Relaxed structures: P213 RuGe(100) on C2/m HgCdO2(11-1)

2 cells of RuGe(100) on 2 of HgCdO2(11-1), with [01-1] along [112]; the film is strained by +2.5% and −4.2% in the plane and +1.2% along its normal. The learned potential PET-MAD placed the film on the substrate, for up to three pairs of terminations. DFT then relaxed up to 6 Å on each side of the interface, with the rest of the substrate held and the rest of the film rigid, and the same atoms of each slab alone.

The strained slab of P213 RuGe(100) alone (40 Ge and 40 Ru atoms), relaxed in r2SCAN+rVV10:
80
Lattice="-0.3448 6.6349 0 -6.944 0 0 0 0 36" pbc="T T F"
Ge -1.069 1.867 6.582
Ge -4.713 5.184 6.582
Ru -3.264 0.754 6.684
Ru -6.908 4.071 6.684
Ge -5.086 2.407 7.177
Ge -1.786 5.724 7.177
Ru -6.143 0.122 7.605
Ru -2.844 3.439 7.605
Ru -0.2 2.448 8.909
Ru -3.845 5.766 8.909
Ge -2.607 1.417 8.989
Ge -6.252 4.734 8.989
Ge -5.493 0.847 9.842
Ge -2.193 4.165 9.841
Ru -4.503 3.256 10.043
Ru -1.203 6.574 10.043
Ru -3.468 0.838 11.265
Ru -7.113 4.155 11.265
Ge -1.01 1.9 11.442
Ge -4.654 5.217 11.442
Ge -5.069 2.468 12.3
Ge -1.769 5.786 12.3
Ru -6.081 0.038 12.476
Ru -2.782 3.356 12.476
Ru -0.152 2.477 13.7
Ru -3.796 5.794 13.7
Ge -2.597 1.406 13.911
Ge -6.242 4.723 13.911
Ge -5.498 0.839 14.748
Ge -2.198 4.157 14.748
Ru -4.485 3.271 14.927
Ru -1.186 6.588 14.927
Ru -3.471 0.834 16.149
Ru -7.116 4.151 16.149
Ge -1.023 1.903 16.361
Ge -4.667 5.221 16.361
Ge -5.069 2.468 17.202
Ge -1.769 5.786 17.202
Ru -6.081 0.038 17.378
Ru -2.782 3.356 17.378
Ru -0.152 2.477 18.602
Ru -3.796 5.794 18.602
Ge -2.597 1.406 18.812
Ge -6.242 4.723 18.812
Ge -5.498 0.839 19.65
Ge -2.198 4.157 19.65
Ru -4.485 3.271 19.829
Ru -1.186 6.588 19.829
Ru -3.471 0.834 21.051
Ru -7.116 4.151 21.051
Ge -1.023 1.903 21.262
Ge -4.667 5.221 21.262
Ge -5.069 2.468 22.103
Ge -1.769 5.786 22.103
Ru -6.081 0.038 22.279
Ru -2.782 3.356 22.279
Ru -0.152 2.477 23.503
Ru -3.796 5.794 23.503
Ge -2.597 1.406 23.714
Ge -6.242 4.723 23.714
Ge -5.498 0.839 24.551
Ge -2.198 4.157 24.551
Ru -4.497 3.262 24.741
Ru -1.198 6.58 24.741
Ru -3.471 0.826 25.944
Ru -7.116 4.143 25.944
Ge -1.006 1.885 26.157
Ge -4.651 5.202 26.157
Ge -5.091 2.438 27.014
Ge -1.791 5.756 27.014
Ru -6.039 0.05 27.116
Ru -2.739 3.368 27.116
Ru -0.261 2.522 28.397
Ru -3.905 5.839 28.397
Ge -2.549 1.413 28.754
Ge -6.193 4.731 28.754
Ru -4.42 3.026 29.31
Ru -1.12 6.344 29.31
Ge -5.562 0.882 29.467
Ge -2.263 4.199 29.467
